Relaxed point defects in Ca5Al2Sb6 (Pbam)

Each is one defect in a periodic cell, named by the atoms that it adds and removes. Nearby atoms may have rearranged, and its site needn't be the most stable one. Unless it was free, the lattice is the bulk crystal's, which may come from another functional.

One Al vacancy (Al11Ca30Sb36, charge +1), relaxed in r2SCAN+rVV10:
77
Lattice="-12.0325 0 0 0 0 -13.3696 0 -14.0158 0" pbc="T T T"
Ca -0.047 -13.95 -13.366
Sb -1.998 -11.503 -13.359
Sb -8.004 -9.541 -13.363
Ca -2.147 -7.332 -13.362
Ca -1.103 -3.442 -13.35
Sb -4.038 -4.554 -13.34
Ca -11.013 -10.51 -13.21
Sb -5.726 -12.635 -11.152
Sb -10.4 -4.061 -11.156
Sb -10.136 -12.777 -11.14
Al -8.063 -11.08 -11.141
Al -2.021 -9.938 -11.143
Sb -4.261 -8.399 -11.144
Sb -11.975 -8.122 -11.134
Sb -7.996 -5.656 -11.142
Al -3.998 -2.971 -11.15
Sb -6.32 -1.422 -11.139
Sb -1.879 -1.321 -11.148
Ca -11.015 -10.51 -9.065
Sb -4.046 -4.552 -8.956
Ca -0.053 -13.95 -8.922
Ca -8.076 -13.782 -8.906
Sb -2 -11.502 -8.928
Ca -4.969 -10.512 -8.904
Sb -8.005 -9.543 -8.916
Ca -2.156 -7.321 -8.925
Ca -6.043 -7.037 -8.894
Ca -9.958 -6.941 -8.906
Ca -7.12 -3.534 -8.915
Ca -1.108 -3.441 -8.946
Ca -3.943 -0.2 -8.907
Sb -10.075 -2.381 -8.802
Sb -0.32 -5.649 -6.789
Sb -10.192 -12.72 -6.711
Sb -5.753 -12.645 -6.685
Al -8.09 -11.076 -6.687
Al -2.066 -10.01 -6.681
Sb -11.766 -8.446 -6.679
Sb -4.173 -8.36 -6.677
Sb -7.914 -5.713 -6.699
Al -10.031 -4.103 -6.672
Al -3.984 -3.008 -6.698
Sb -6.315 -1.44 -6.674
Sb -1.88 -1.348 -6.695
Ca -8.144 -13.846 -4.452
Sb -1.966 -11.547 -4.463
Ca -10.952 -10.589 -4.464
Ca -4.944 -10.519 -4.463
Sb -7.991 -9.542 -4.46
Ca -2.115 -7.234 -4.46
Ca -6.036 -7.04 -4.46
Ca -9.939 -6.892 -4.457
Sb -4.077 -4.545 -4.461
Ca -7.127 -3.562 -4.456
Ca -1.115 -3.512 -4.457
Sb -10.109 -2.537 -4.455
Ca -3.94 -0.223 -4.464
Ca -0.009 -0.022 -4.458
Sb -10.198 -12.701 -2.2
Sb -5.752 -12.641 -2.248
Al -8.089 -11.067 -2.229
Al -2.062 -10.014 -2.241
Sb -11.755 -8.457 -2.221
Sb -4.171 -8.364 -2.246
Sb -7.908 -5.718 -2.219
Al -10.024 -4.11 -2.246
Al -3.98 -3.005 -2.226
Sb -6.311 -1.437 -2.229
Sb -1.88 -1.338 -2.227
Sb -0.313 -5.66 -2.136
Sb -10.07 -2.38 -0.127
Ca -8.077 -13.775 -0.01
Ca -4.966 -10.511 -0.016
Ca -6.038 -7.037 -0.022
Ca -9.958 -6.939 -0.008
Ca -7.116 -3.535 -0.003
Ca -3.941 -0.195 -0.018

One Al vacancy (Al11Ca30Sb36, charge +3), relaxed in r2SCAN+rVV10:
77
Lattice="-12.0325 0 0 0 0 -13.3696 0 -14.0158 0" pbc="T T T"
Sb -1.93 -11.492 -13.362
Ca -10.901 -10.579 -13.364
Ca -4.918 -10.511 -13.364
Ca -0.014 -13.99 -13.33
Sb -7.959 -9.48 -13.347
Sb -4.053 -4.553 -13.337
Al -2.11 -9.979 -11.151
Sb -0.12 -5.579 -11.151
Sb -10.109 -12.726 -11.144
Sb -5.707 -12.648 -11.145
Al -8.024 -11.052 -11.145
Sb -11.762 -8.405 -11.138
Sb -4.184 -8.304 -11.144
Sb -9.561 -4.192 -11.144
Al -3.96 -2.974 -11.149
Sb -6.29 -1.443 -11.132
Sb -1.862 -1.331 -11.145
Ca -0.011 -13.987 -8.954
Sb -4.06 -4.553 -8.957
Ca -8.041 -13.775 -8.913
Sb -1.929 -11.49 -8.939
Ca -10.899 -10.582 -8.924
Ca -4.917 -10.507 -8.92
Sb -7.957 -9.475 -8.946
Ca -2.062 -7.297 -8.888
Ca -1.095 -3.471 -8.918
Ca -3.892 -0.193 -8.906
Ca -5.91 -7.077 -8.783
Ca -10.019 -6.909 -8.795
Ca -7.018 -3.443 -8.785
Sb -10.036 -2.455 -8.841
Sb -7.881 -5.718 -6.75
Sb -10.128 -12.749 -6.708
Sb -5.707 -12.598 -6.692
Al -8.046 -11.042 -6.696
Al -2.022 -10.033 -6.668
Sb -11.744 -8.453 -6.652
Sb -4.11 -8.377 -6.661
Sb -0.295 -5.643 -6.698
Al -10 -4.107 -6.656
Al -3.948 -2.992 -6.694
Sb -1.841 -1.339 -6.704
Sb -6.245 -1.379 -6.638
Ca -8.084 -13.815 -4.46
Sb -1.919 -11.573 -4.462
Ca -10.905 -10.611 -4.453
Ca -4.901 -10.521 -4.457
Sb -7.958 -9.528 -4.459
Ca -2.095 -7.205 -4.46
Ca -5.999 -7.042 -4.455
Ca -9.923 -6.889 -4.453
Sb -4.061 -4.531 -4.463
Ca -7.086 -3.543 -4.457
Ca -1.093 -3.486 -4.465
Sb -10.055 -2.529 -4.46
Ca -3.882 -0.206 -4.459
Ca -12.004 -0.039 -4.462
Al -2.027 -10.033 -2.259
Sb -11.752 -8.448 -2.258
Sb -4.113 -8.377 -2.256
Al -9.996 -4.098 -2.257
Sb -6.248 -1.379 -2.265
Sb -10.126 -12.759 -2.207
Sb -5.701 -12.601 -2.228
Al -8.044 -11.048 -2.222
Sb -7.877 -5.708 -2.162
Sb -0.293 -5.637 -2.237
Al -3.945 -2.991 -2.231
Sb -1.833 -1.343 -2.22
Ca -5.907 -7.082 -0.131
Ca -10.021 -6.911 -0.124
Ca -7.015 -3.434 -0.122
Sb -10.031 -2.447 -0.075
Ca -8.037 -13.776 -0.003
Ca -2.059 -7.294 -0.032
Ca -1.091 -3.471 -0.005
Ca -3.889 -0.193 -0.013

One Al vacancy (Al11Ca30Sb36, charge -1), relaxed in r2SCAN+rVV10:
77
Lattice="-12.0325 0 0 0 0 -13.3696 0 -14.0158 0" pbc="T T T"
Sb -7.971 -9.488 -13.361
Sb -10.112 -2.576 -13.35
Ca -12.005 -0.033 -13.367
Ca -10.919 -10.53 -13.334
Ca -2.11 -7.183 -13.315
Ca -6.011 -7.01 -13.318
Ca -7.154 -3.573 -13.337
Ca -1.1 -3.465 -13.328
Ca -9.904 -6.596 -13.239
Sb -5.727 -12.627 -11.155
Sb -10.149 -12.719 -11.14
Al -8.037 -11.057 -11.148
Al -2.058 -10.017 -11.138
Sb -11.844 -8.398 -11.144
Sb -4.153 -8.377 -11.146
Sb -7.765 -5.673 -11.147
Sb -0.078 -5.583 -11.143
Al -4 -2.96 -11.142
Sb -6.331 -1.414 -11.145
Sb -1.912 -1.276 -11.139
Ca -10.925 -10.53 -8.954
Ca -2.115 -7.174 -8.986
Ca -6.015 -7.013 -8.974
Ca -9.892 -6.606 -9.043
Ca -7.151 -3.571 -8.959
Ca -1.108 -3.469 -8.952
Sb -10.119 -2.594 -8.96
Ca -8.163 -13.913 -8.919
Sb -1.939 -11.545 -8.899
Ca -4.925 -10.49 -8.913
Sb -7.975 -9.494 -8.931
Sb -4.066 -4.503 -8.908
Ca -3.931 -0.185 -8.906
Ca -12.008 -0.042 -8.905
Sb -10.161 -12.693 -6.683
Sb -5.741 -12.625 -6.689
Al -8.053 -11.037 -6.71
Al -2.03 -9.957 -6.7
Sb -11.737 -8.383 -6.715
Sb -4.141 -8.321 -6.701
Sb -7.877 -5.69 -6.68
Sb -0.283 -5.611 -6.697
Al -9.986 -4.032 -6.719
Al -3.99 -2.966 -6.684
Sb -6.333 -1.419 -6.689
Sb -1.881 -1.319 -6.675
Ca -0.001 -14.002 -4.453
Ca -8.114 -13.813 -4.453
Sb -1.937 -11.493 -4.46
Ca -10.924 -10.526 -4.469
Ca -4.913 -10.471 -4.46
Sb -7.963 -9.505 -4.464
Ca -2.102 -7.216 -4.464
Ca -6.014 -7.011 -4.458
Ca -9.921 -6.786 -4.459
Sb -4.066 -4.511 -4.454
Ca -7.122 -3.546 -4.457
Sb -10.103 -2.506 -4.463
Ca -3.922 -0.174 -4.456
Ca -1.116 -3.468 -4.45
Sb -10.165 -12.681 -2.223
Sb -5.745 -12.622 -2.245
Al -8.056 -11.029 -2.212
Al -2.021 -9.956 -2.217
Sb -11.725 -8.392 -2.201
Sb -4.134 -8.319 -2.221
Sb -7.88 -5.693 -2.237
Sb -0.277 -5.616 -2.217
Al -9.981 -4.029 -2.213
Al -3.981 -2.964 -2.222
Sb -6.319 -1.419 -2.222
Sb -1.877 -1.311 -2.23
Ca -8.17 -13.914 -0.007
Sb -1.936 -11.538 -0.021
Ca -4.922 -10.487 -0.01
Sb -4.059 -4.503 -0.004
Ca -3.93 -0.182 -0.008

One Al vacancy (Al11Ca30Sb36, charge -3), relaxed in r2SCAN+rVV10:
77
Lattice="-12.0325 0 0 0 0 -13.3696 0 -14.0158 0" pbc="T T T"
Sb -7.968 -9.485 -13.358
Ca -10.927 -10.52 -13.347
Ca -2.09 -7.185 -13.332
Ca -6.016 -7.007 -13.336
Ca -7.186 -3.589 -13.302
Ca -1.053 -3.506 -13.329
Sb -10.102 -2.601 -13.295
Ca -9.967 -6.516 -13.218
Sb -5.715 -12.616 -11.155
Sb -0.259 -5.68 -11.157
Sb -10.148 -12.707 -11.14
Al -8.028 -11.055 -11.139
Al -2.033 -10.037 -11.145
Sb -11.804 -8.46 -11.134
Sb -4.136 -8.392 -11.148
Sb -7.758 -5.747 -11.142
Al -3.987 -2.967 -11.148
Sb -6.312 -1.414 -11.138
Sb -1.899 -1.287 -11.148
Ca -9.97 -6.499 -9.067
Ca -2.088 -7.185 -8.965
Ca -6.014 -7.008 -8.956
Ca -7.182 -3.589 -8.984
Ca -1.047 -3.505 -8.973
Sb -10.098 -2.6 -8.982
Ca -8.188 -13.951 -8.898
Sb -1.937 -11.563 -8.893
Ca -10.928 -10.516 -8.928
Ca -4.919 -10.498 -8.912
Sb -7.97 -9.483 -8.922
Sb -4.058 -4.499 -8.917
Ca -3.937 -0.205 -8.915
Ca -11.983 -0.071 -8.901
Sb -10.164 -12.666 -6.678
Sb -5.74 -12.623 -6.688
Al -8.047 -11.03 -6.704
Al -2.012 -9.958 -6.701
Sb -11.722 -8.382 -6.701
Sb -4.135 -8.325 -6.692
Sb -7.904 -5.67 -6.678
Sb -0.281 -5.59 -6.694
Al -9.975 -3.909 -6.715
Al -3.981 -2.978 -6.695
Sb -6.319 -1.431 -6.694
Sb -1.882 -1.324 -6.688
Ca -0.002 -14.004 -4.461
Ca -8.113 -13.817 -4.455
Sb -1.94 -11.498 -4.461
Ca -10.931 -10.5 -4.455
Ca -4.913 -10.476 -4.461
Sb -7.959 -9.498 -4.455
Ca -2.071 -7.194 -4.464
Ca -6.031 -6.993 -4.457
Ca -9.96 -6.732 -4.456
Sb -4.066 -4.51 -4.463
Ca -7.136 -3.536 -4.455
Ca -1.088 -3.478 -4.464
Sb -10.092 -2.472 -4.452
Ca -3.929 -0.198 -4.463
Sb -5.744 -12.622 -2.25
Sb -10.165 -12.669 -2.233
Al -8.049 -11.031 -2.206
Al -2.007 -9.959 -2.221
Sb -11.717 -8.384 -2.194
Sb -4.128 -8.323 -2.23
Sb -7.907 -5.672 -2.235
Sb -0.285 -5.593 -2.244
Al -9.981 -3.912 -2.191
Al -3.98 -2.977 -2.231
Sb -6.315 -1.43 -2.207
Sb -1.881 -1.323 -2.238
Ca -8.188 -13.948 -0.011
Sb -1.935 -11.564 -0.03
Ca -4.916 -10.498 -0.016
Sb -4.063 -4.499 -0.011
Ca -3.937 -0.206 -0.012
Ca -11.984 -0.073 -0.02

One Al vacancy (Al11Ca30Sb36, charge +2, atomic moments summing to 0.4 μB), relaxed in r2SCAN+rVV10:
77
Lattice="-12.0325 0 0 0 0 -13.3696 0 -14.0158 0" pbc="T T T"
Ca -10.919 -10.569 -13.36
Ca -4.921 -10.505 -13.356
Sb -7.975 -9.465 -13.341
Sb -4.059 -4.552 -13.344
Ca -1.092 -3.51 -13.337
Ca -12.03 -0.003 -13.31
Sb -0.206 -5.668 -11.151
Sb -10.108 -12.716 -11.144
Sb -5.686 -12.627 -11.144
Al -8.005 -11.05 -11.146
Al -2.116 -10.018 -11.149
Sb -11.814 -8.457 -11.143
Sb -4.179 -8.308 -11.146
Sb -9.2 -4.241 -11.141
Al -4.015 -2.973 -11.145
Sb -6.36 -1.435 -11.136
Sb -1.9 -1.334 -11.144
Sb -7.976 -9.46 -8.953
Ca -1.091 -3.508 -8.954
Ca -12.027 -0.002 -8.974
Ca -8.047 -13.782 -8.913
Sb -1.944 -11.529 -8.926
Ca -10.921 -10.568 -8.931
Ca -4.921 -10.501 -8.93
Ca -2.075 -7.266 -8.921
Ca -10.067 -6.836 -8.873
Sb -4.062 -4.551 -8.944
Sb -10.015 -2.525 -8.906
Ca -3.899 -0.186 -8.899
Ca -5.92 -7.075 -8.797
Ca -6.988 -3.424 -8.783
Sb -7.887 -5.726 -6.755
Sb -10.136 -12.737 -6.712
Sb -5.714 -12.58 -6.688
Al -8.056 -11.027 -6.705
Al -2.014 -10.025 -6.684
Sb -11.738 -8.44 -6.668
Sb -4.108 -8.371 -6.668
Sb -0.295 -5.635 -6.692
Al -9.993 -4.096 -6.668
Al -3.941 -2.99 -6.692
Sb -1.818 -1.358 -6.713
Sb -6.235 -1.365 -6.63
Ca -8.087 -13.799 -4.46
Sb -1.92 -11.557 -4.464
Ca -10.912 -10.592 -4.456
Ca -4.897 -10.506 -4.458
Sb -7.962 -9.523 -4.459
Ca -2.086 -7.213 -4.463
Ca -5.997 -7.042 -4.457
Ca -9.931 -6.878 -4.454
Sb -4.063 -4.527 -4.459
Ca -7.092 -3.542 -4.459
Ca -1.088 -3.492 -4.463
Sb -10.054 -2.525 -4.454
Ca -3.867 -0.199 -4.458
Ca -12.005 -0.029 -4.462
Sb -4.109 -8.372 -2.251
Sb -6.235 -1.368 -2.278
Sb -10.136 -12.746 -2.205
Sb -5.708 -12.586 -2.233
Al -8.056 -11.034 -2.213
Al -2.016 -10.029 -2.244
Sb -11.743 -8.438 -2.244
Sb -7.885 -5.714 -2.163
Sb -0.297 -5.633 -2.241
Al -9.994 -4.091 -2.24
Al -3.939 -2.989 -2.226
Sb -1.813 -1.359 -2.207
Ca -5.92 -7.079 -0.124
Ca -6.988 -3.422 -0.127
Ca -8.046 -13.786 -0.004
Sb -1.943 -11.531 -0.004
Ca -2.072 -7.269 -0.005
Ca -10.068 -6.829 -0.044
Sb -10.016 -2.52 -0.002
Ca -3.896 -0.188 -0.015

One Al vacancy (Al11Ca30Sb36, charge -2, atomic moments summing to 0.5 μB), relaxed in r2SCAN+rVV10:
77
Lattice="-12.0325 0 0 0 0 -13.3696 0 -14.0158 0" pbc="T T T"
Sb -7.969 -9.487 -13.36
Ca -10.923 -10.521 -13.343
Ca -2.097 -7.185 -13.323
Ca -6.018 -7.005 -13.321
Ca -7.162 -3.579 -13.322
Ca -1.078 -3.491 -13.332
Sb -10.103 -2.577 -13.34
Ca -9.947 -6.557 -13.232
Sb -5.72 -12.621 -11.154
Sb -10.148 -12.711 -11.138
Al -8.032 -11.054 -11.143
Al -2.044 -10.027 -11.142
Sb -11.822 -8.432 -11.139
Sb -4.144 -8.383 -11.147
Sb -7.777 -5.699 -11.143
Sb -0.195 -5.639 -11.15
Al -3.992 -2.969 -11.144
Sb -6.317 -1.414 -11.141
Sb -1.903 -1.289 -11.144
Ca -9.945 -6.554 -9.053
Ca -2.1 -7.181 -8.974
Ca -6.018 -7.007 -8.97
Ca -7.159 -3.577 -8.967
Ca -1.08 -3.491 -8.959
Sb -10.105 -2.581 -8.953
Ca -8.164 -13.919 -8.909
Sb -1.938 -11.551 -8.896
Ca -10.926 -10.517 -8.938
Ca -4.92 -10.496 -8.913
Sb -7.971 -9.487 -8.927
Sb -4.063 -4.503 -8.91
Ca -3.932 -0.193 -8.913
Ca -12.002 -0.05 -8.904
Sb -10.161 -12.681 -6.68
Sb -5.739 -12.623 -6.689
Al -8.048 -11.031 -6.707
Al -2.02 -9.957 -6.699
Sb -11.729 -8.383 -6.705
Sb -4.138 -8.323 -6.697
Sb -7.889 -5.687 -6.681
Sb -0.287 -5.6 -6.692
Al -9.981 -3.988 -6.712
Al -3.985 -2.973 -6.691
Sb -6.322 -1.424 -6.692
Sb -1.882 -1.321 -6.684
Ca -0.004 -14.005 -4.457
Ca -8.109 -13.814 -4.455
Sb -1.938 -11.496 -4.461
Ca -10.927 -10.509 -4.46
Ca -4.912 -10.477 -4.46
Sb -7.96 -9.502 -4.458
Ca -2.085 -7.206 -4.463
Ca -6.021 -7.003 -4.458
Ca -9.945 -6.764 -4.457
Sb -4.066 -4.511 -4.46
Ca -7.125 -3.542 -4.458
Ca -1.104 -3.472 -4.458
Sb -10.095 -2.49 -4.46
Ca -3.925 -0.187 -4.46
Sb -10.164 -12.678 -2.23
Sb -5.742 -12.623 -2.247
Al -8.051 -11.031 -2.209
Al -2.013 -9.956 -2.22
Sb -11.72 -8.388 -2.197
Sb -4.133 -8.322 -2.224
Sb -7.89 -5.687 -2.237
Sb -0.285 -5.603 -2.235
Al -9.98 -3.987 -2.209
Al -3.982 -2.973 -2.227
Sb -6.317 -1.424 -2.216
Sb -1.88 -1.318 -2.233
Ca -8.169 -13.919 -0.007
Sb -1.937 -11.548 -0.025
Ca -4.918 -10.496 -0.012
Sb -4.061 -4.503 -0.008
Ca -3.932 -0.195 -0.009
Ca -12 -0.047 -0.006

One Sb vacancy (Al12Ca30Sb35, charge +1), relaxed in r2SCAN+rVV10:
77
Lattice="-12.0325 0 0 0 0 -13.3696 0 -14.0158 0" pbc="T T T"
Ca -10.893 -10.606 -13.364
Sb -4.051 -4.505 -13.357
Ca -7.093 -3.515 -13.367
Ca -12.029 -0.052 -13.368
Sb -8.003 -9.468 -13.334
Sb -10.078 -2.534 -13.346
Ca -1.053 -3.551 -13.215
Sb -10.139 -12.712 -11.141
Sb -5.69 -12.586 -11.147
Al -8.027 -11.056 -11.139
Al -2.436 -10.304 -11.145
Sb -4.121 -8.334 -11.141
Sb -0.095 -5.994 -11.146
Sb -7.825 -5.63 -11.14
Al -10.06 -4.117 -11.14
Al -3.996 -2.948 -11.144
Sb -6.311 -1.375 -11.135
Sb -1.909 -1.265 -11.142
Ca -1.052 -3.549 -9.071
Ca -8.111 -13.851 -8.902
Sb -1.91 -11.502 -8.866
Ca -10.891 -10.601 -8.917
Ca -4.976 -10.48 -8.852
Sb -8.006 -9.465 -8.944
Ca -2.103 -7.158 -8.901
Ca -6.028 -6.98 -8.91
Ca -9.913 -6.691 -8.903
Sb -4.053 -4.502 -8.931
Ca -7.096 -3.514 -8.914
Sb -10.079 -2.533 -8.932
Ca -3.927 -0.21 -8.895
Ca -12.028 -0.047 -8.915
Sb -11.751 -8.381 -6.765
Sb -10.161 -12.698 -6.683
Sb -5.734 -12.601 -6.679
Al -8.064 -11.025 -6.689
Al -2.06 -9.919 -6.662
Sb -4.163 -8.297 -6.685
Sb -7.885 -5.66 -6.674
Sb -0.3 -5.587 -6.688
Al -9.998 -4.015 -6.674
Al -3.961 -2.977 -6.696
Sb -6.295 -1.394 -6.679
Sb -1.849 -1.351 -6.715
Ca -0.019 -14.011 -4.457
Ca -8.108 -13.823 -4.453
Sb -1.951 -11.487 -4.46
Ca -10.941 -10.521 -4.456
Ca -4.932 -10.463 -4.458
Sb -7.98 -9.488 -4.455
Ca -2.123 -7.138 -4.459
Ca -6.034 -6.985 -4.456
Ca -9.946 -6.793 -4.454
Sb -4.074 -4.493 -4.457
Ca -7.115 -3.511 -4.456
Ca -1.102 -3.453 -4.456
Sb -10.089 -2.48 -4.454
Ca -3.901 -0.203 -4.461
Al -2.057 -9.92 -2.256
Sb -10.161 -12.696 -2.226
Sb -5.735 -12.603 -2.249
Al -8.064 -11.025 -2.221
Sb -4.161 -8.295 -2.232
Sb -7.884 -5.662 -2.236
Sb -0.299 -5.589 -2.231
Al -9.999 -4.017 -2.234
Al -3.961 -2.977 -2.22
Sb -6.295 -1.396 -2.224
Sb -1.852 -1.346 -2.204
Sb -11.75 -8.385 -2.135
Sb -1.909 -11.506 -0.056
Ca -4.973 -10.48 -0.065
Ca -8.11 -13.852 -0.007
Ca -2.102 -7.166 -0.014
Ca -6.026 -6.982 -0.002
Ca -9.91 -6.701 -0.009
Ca -3.926 -0.207 -0.021

One interstitial Ca atom (Al12Ca31Sb36, charge +2), loosely relaxed in r2SCAN+rVV10:
79
Lattice="-12.0325 0 0 0 0 -13.3696 0 -14.0158 0" pbc="T T T"
Ca -6.013 -6.994 -13.358
Sb -10.144 -12.566 -11.138
Sb -5.65 -12.538 -11.148
Al -7.971 -10.956 -11.144
Al -2.013 -9.968 -11.144
Sb -11.722 -8.402 -11.128
Sb -4.13 -8.323 -11.143
Sb -0.419 -5.652 -11.149
Sb -7.902 -5.633 -11.139
Al -10.154 -4.253 -11.138
Al -3.93 -2.974 -11.144
Ca -9.275 -1.362 -11.136
Sb -6.243 -1.33 -11.141
Sb -1.841 -1.283 -11.142
Sb -1.915 -11.492 -8.909
Ca -10.93 -10.494 -8.852
Ca -4.861 -10.436 -8.891
Sb -7.937 -9.502 -8.885
Ca -2.101 -7.217 -8.891
Ca -6.013 -6.993 -8.926
Ca -9.939 -6.833 -8.873
Sb -4.097 -4.488 -8.909
Ca -1.177 -3.467 -8.908
Ca -3.863 -0.14 -8.89
Ca -12.021 -13.984 -8.835
Ca -7.857 -13.418 -8.763
Ca -7.103 -3.505 -8.843
Sb -10.176 -2.645 -8.756
Sb -10.108 -12.674 -6.663
Al -2.03 -9.962 -6.674
Sb -11.75 -8.391 -6.652
Sb -4.13 -8.297 -6.684
Sb -7.866 -5.706 -6.669
Sb -0.302 -5.61 -6.69
Al -3.979 -2.936 -6.679
Sb -6.27 -1.335 -6.674
Sb -1.861 -1.303 -6.68
Sb -5.65 -12.546 -6.641
Al -8.018 -10.992 -6.619
Al -9.995 -4.145 -6.559
Ca -12.012 -14.002 -4.459
Ca -8.08 -13.818 -4.454
Sb -1.918 -11.501 -4.459
Ca -10.911 -10.526 -4.452
Ca -4.867 -10.419 -4.453
Sb -7.934 -9.441 -4.453
Ca -2.092 -7.173 -4.461
Ca -5.974 -6.969 -4.454
Ca -9.912 -6.866 -4.452
Sb -4.05 -4.475 -4.46
Ca -7.083 -3.508 -4.458
Ca -1.09 -3.455 -4.462
Sb -10.064 -2.489 -4.451
Ca -3.871 -0.162 -4.458
Sb -5.66 -12.551 -2.276
Al -8.024 -10.995 -2.287
Al -9.996 -4.141 -2.344
Sb -10.117 -12.675 -2.243
Al -2.026 -9.961 -2.244
Sb -11.746 -8.39 -2.24
Sb -4.125 -8.293 -2.233
Sb -7.866 -5.7 -2.241
Sb -0.301 -5.609 -2.243
Al -3.973 -2.939 -2.239
Sb -6.267 -1.342 -2.237
Sb -1.859 -1.302 -2.24
Ca -7.871 -13.447 -0.157
Ca -12.025 -13.987 -0.073
Ca -7.105 -3.505 -0.068
Sb -10.176 -2.639 -0.143
Sb -1.918 -11.492 -0.011
Ca -10.931 -10.492 -0.047
Ca -4.866 -10.433 -0.027
Sb -7.941 -9.498 -0.026
Ca -2.099 -7.216 -0.028
Ca -9.941 -6.83 -0.032
Sb -4.097 -4.488 -0.008
Ca -1.178 -3.465 -0.015
Ca -3.863 -0.143 -0.028

One interstitial Al atom (Al13Ca30Sb36, charge +1), relaxed in r2SCAN+rVV10:
79
Lattice="-12.0325 0 0 0 0 -13.3696 0 -14.0158 0" pbc="T T T"
Ca -4.987 -10.483 -13.364
Sb -4.046 -4.484 -13.357
Ca -2.031 -7.143 -13.278
Ca -10.034 -6.798 -13.253
Ca -1.068 -3.447 -13.273
Sb -5.798 -12.622 -11.152
Al -0.346 -11.595 -11.153
Sb -10.077 -12.918 -11.147
Al -8.069 -11.017 -11.146
Al -2.316 -9.853 -11.142
Sb -11.844 -8.836 -11.144
Sb -4.307 -8.238 -11.146
Sb -7.884 -5.654 -11.147
Sb -0.211 -5.52 -11.149
Al -10.033 -3.984 -11.146
Al -3.966 -2.923 -11.148
Sb -6.334 -1.417 -11.141
Sb -1.897 -1.168 -11.148
Ca -2.034 -7.139 -9.013
Ca -10.033 -6.801 -9.042
Ca -1.071 -3.447 -9.02
Sb -2.014 -11.584 -8.932
Ca -4.987 -10.483 -8.93
Sb -7.977 -9.485 -8.915
Ca -6.049 -6.959 -8.875
Sb -4.051 -4.482 -8.939
Ca -7.121 -3.549 -8.906
Sb -10.049 -2.48 -8.89
Ca -3.976 -0.269 -8.904
Ca -8.064 -13.879 -8.829
Ca -12.021 -0.073 -8.811
Ca -10.847 -10.513 -8.714
Sb -10.117 -12.722 -6.658
Sb -5.684 -12.611 -6.683
Al -8.008 -11.048 -6.674
Al -1.949 -9.92 -6.664
Sb -11.714 -8.343 -6.659
Sb -4.092 -8.347 -6.729
Sb -7.934 -5.714 -6.698
Sb -0.329 -5.572 -6.718
Al -10.014 -4.037 -6.694
Al -3.965 -2.998 -6.688
Sb -6.274 -1.416 -6.664
Sb -1.875 -1.336 -6.683
Ca -8.084 -13.874 -4.462
Sb -1.898 -11.513 -4.461
Ca -10.894 -10.526 -4.46
Ca -4.87 -10.472 -4.456
Sb -7.935 -9.499 -4.459
Ca -2.089 -7.151 -4.462
Ca -6.012 -7.014 -4.461
Ca -9.938 -6.778 -4.462
Sb -4.071 -4.529 -4.465
Ca -7.131 -3.57 -4.464
Ca -1.096 -3.476 -4.463
Sb -10.084 -2.512 -4.462
Ca -3.895 -0.198 -4.462
Ca -12.024 -0.023 -4.462
Sb -10.117 -12.724 -2.265
Al -1.946 -9.916 -2.255
Sb -11.709 -8.346 -2.257
Sb -6.275 -1.42 -2.254
Sb -5.69 -12.616 -2.246
Al -8.009 -11.05 -2.247
Sb -4.09 -8.341 -2.191
Sb -7.932 -5.712 -2.225
Sb -0.324 -5.575 -2.21
Al -10.012 -4.036 -2.23
Al -3.964 -3.001 -2.239
Sb -1.875 -1.337 -2.241
Ca -10.843 -10.514 -0.208
Ca -8.064 -13.876 -0.094
Ca -12.02 -0.075 -0.114
Sb -2.012 -11.583 0.001
Sb -7.976 -9.483 -0.006
Ca -6.049 -6.957 -0.046
Ca -7.117 -3.547 -0.018
Sb -10.046 -2.479 -0.031
Ca -3.973 -0.268 -0.023

One interstitial Al atom (Al13Ca30Sb36, charge +3), relaxed in r2SCAN+rVV10:
79
Lattice="-12.0325 0 0 0 0 -13.3696 0 -14.0158 0" pbc="T T T"
Ca -10.813 -10.546 -13.364
Sb -10.04 -12.724 -11.155
Sb -5.621 -12.675 -11.164
Al -2.862 -12.645 -11.159
Al -8.054 -10.935 -11.153
Al -1.905 -9.831 -11.159
Sb -4.109 -8.373 -11.161
Sb -7.864 -5.684 -11.157
Sb -0.264 -5.596 -11.174
Al -9.967 -4.045 -11.158
Al -4.062 -2.993 -11.165
Sb -6.341 -1.421 -11.157
Sb -1.961 -1.193 -11.162
Sb -11.638 -8.369 -11.145
Ca -8.113 -13.869 -8.86
Sb -1.839 -11.496 -8.943
Ca -10.813 -10.546 -8.938
Ca -4.889 -10.496 -8.889
Sb -7.893 -9.493 -8.899
Ca -2.084 -7.161 -8.926
Ca -5.985 -6.989 -8.942
Ca -9.905 -6.797 -8.911
Sb -4.043 -4.478 -8.932
Ca -7.126 -3.564 -8.901
Ca -1.072 -3.489 -8.887
Sb -10.085 -2.523 -8.93
Ca -11.97 -0.022 -8.898
Ca -4.085 -0.458 -8.774
Sb -10.163 -12.698 -6.696
Sb -5.742 -12.646 -6.704
Al -8.043 -11.063 -6.686
Sb -11.75 -8.46 -6.708
Sb -4.144 -8.316 -6.704
Sb -7.882 -5.715 -6.697
Sb -0.268 -5.65 -6.712
Al -9.984 -4.064 -6.695
Al -3.966 -2.997 -6.658
Sb -1.866 -1.323 -6.702
Al -2.068 -9.916 -6.609
Sb -6.32 -1.444 -6.65
Ca -8.144 -13.854 -4.472
Sb -1.956 -11.554 -4.479
Ca -10.929 -10.564 -4.466
Ca -4.938 -10.496 -4.479
Sb -7.973 -9.519 -4.475
Ca -2.092 -7.155 -4.479
Ca -6.035 -7.031 -4.475
Ca -9.94 -6.843 -4.469
Sb -4.066 -4.549 -4.478
Ca -7.134 -3.584 -4.472
Ca -1.095 -3.492 -4.482
Sb -10.097 -2.534 -4.471
Ca -3.922 -0.204 -4.481
Ca -12.02 -0.027 -4.475
Sb -5.739 -12.644 -2.265
Al -8.04 -11.059 -2.258
Al -2.071 -9.919 -2.339
Sb -0.264 -5.651 -2.267
Al -3.969 -2.994 -2.299
Sb -6.325 -1.443 -2.285
Sb -1.868 -1.32 -2.258
Sb -10.161 -12.695 -2.243
Sb -11.754 -8.462 -2.214
Sb -4.146 -8.317 -2.247
Sb -7.88 -5.716 -2.243
Al -9.98 -4.064 -2.249
Ca -4.079 -0.442 -0.185
Ca -8.113 -13.866 -0.084
Ca -4.894 -10.495 -0.062
Ca -1.073 -3.487 -0.084
Ca -11.973 -0.021 -0.054
Sb -1.839 -11.486 -0.01
Sb -7.893 -9.495 -0.039
Ca -2.085 -7.16 -0.035
Ca -5.985 -6.991 -0.003
Ca -9.906 -6.801 -0.029
Sb -4.042 -4.48 -0.029
Ca -7.126 -3.563 -0.045
Sb -10.085 -2.522 -0.014
